Relaxed structures: P21/c Ba3As14(011) on P63mc CdSe(10-10)

1 cell of Ba3As14(011) on 4 of CdSe(10-10), with [100] along [0001]; the film is strained by +2.5% and +1.9% in the plane and −0.9% along its normal. The learned potential PET-MAD placed the film on the substrate, for up to three pairs of terminations. DFT then relaxed up to 6 Å on each side of the interface, with the rest of the substrate held and the rest of the film rigid, and the same atoms of each slab alone.

The strained slab of P21/c Ba3As14(011) alone (84 As and 18 Ba atoms), relaxed in r2SCAN+rVV10:
102
Lattice="0 7.0487 0 -17.3138 0 0 0 0 40.32" pbc="T T F"
As -2.109 4.75 6.931
As -3.517 6.357 7.928
Ba -0.096 6.921 8.628
As -2.019 3.134 8.716
As -4.401 2.816 9.148
As -13.817 1.388 9.424
As -4.994 5.091 9.479
As -14.382 6.199 10.042
As -15.674 2.803 10.368
As -3.008 6.234 10.43
As -1.295 4.562 10.588
Ba -6.733 0.865 10.657
As -9.306 3.493 10.805
As -17.071 1.265 11.565
As -13.457 2.57 11.556
Ba -11.777 5.559 12.098
Ba -2.967 2.185 12.163
As -7.842 4.844 12.189
As -15.442 6.613 12.184
As -9.919 1.86 12.43
As -6.286 3.136 12.945
As -13.84 1.019 13.33
As -3.152 5.363 13.771
As -4.929 6.968 13.816
As -7.862 1.567 13.873
Ba -16.24 3.526 13.855
As -9.049 5.201 14.276
As -1.114 6.488 14.626
As -9.761 2.936 14.705
As -13.389 4.869 14.947
As -1.73 1.698 15.205
As -4.119 1.319 15.653
Ba -6.122 4.452 15.904
As -14.824 6.408 16.108
As -2.476 5.083 16.187
Ba -11.17 0.005 16.383
As -13.165 3.131 16.631
As -15.55 2.743 17.093
As -3.906 6.631 17.34
As -7.518 1.496 17.584
As -16.178 4.996 17.669
As -8.242 6.286 18.021
Ba -1.047 0.902 18.433
As -9.425 2.881 18.406
As -12.364 4.531 18.47
As -14.143 6.127 18.519
As -3.388 3.429 18.866
As -10.925 1.297 19.443
As -7.306 2.633 19.77
Ba -14.259 2.208 20.17
As -1.855 4.83 20.161
Ba -5.605 5.747 20.162
As -9.352 6.648 20.168
As -3.895 1.791 20.542
As -0.276 3.132 20.874
As -7.814 1.005 21.455
As -14.384 5.341 21.805
As -16.161 6.946 21.85
As -1.78 1.545 21.906
Ba -10.158 3.505 21.889
As -2.967 5.18 22.31
As -3.679 2.914 22.739
As -12.346 6.467 22.66
As -7.308 4.848 22.98
As -12.962 1.677 23.238
As -15.351 1.297 23.687
Ba -0.041 4.431 23.938
As -8.743 6.386 24.141
As -13.708 5.062 24.221
Ba -5.088 7.032 24.416
As -7.083 3.11 24.664
As -9.468 2.722 25.127
As -15.138 6.609 25.374
As -1.436 1.475 25.618
As -10.097 4.974 25.702
As -2.16 6.265 26.054
As -3.344 2.86 26.439
Ba -12.279 0.88 26.466
As -6.282 4.51 26.504
As -8.062 6.105 26.552
As -14.678 3.381 26.992
As -4.899 1.278 27.391
As -1.268 2.581 27.871
Ba -8.208 2.24 28.123
As -13.085 4.839 28.146
Ba -16.752 5.898 28.217
As -3.337 6.631 28.161
As -15.048 1.798 28.745
As -11.441 3.162 28.754
As -1.861 0.954 29.517
Ba -4.374 3.533 29.644
As -9.894 6.913 29.739
As -8.222 5.213 29.888
As -12.82 1.608 29.952
As -14.169 5.219 30.315
As -6.212 6.332 30.847
As -14.67 2.962 30.885
As -6.796 1.568 31.089
As -9.172 1.287 31.611
Ba -11.104 4.539 31.699
As -7.705 5.115 32.393
As -9.126 6.698 33.384
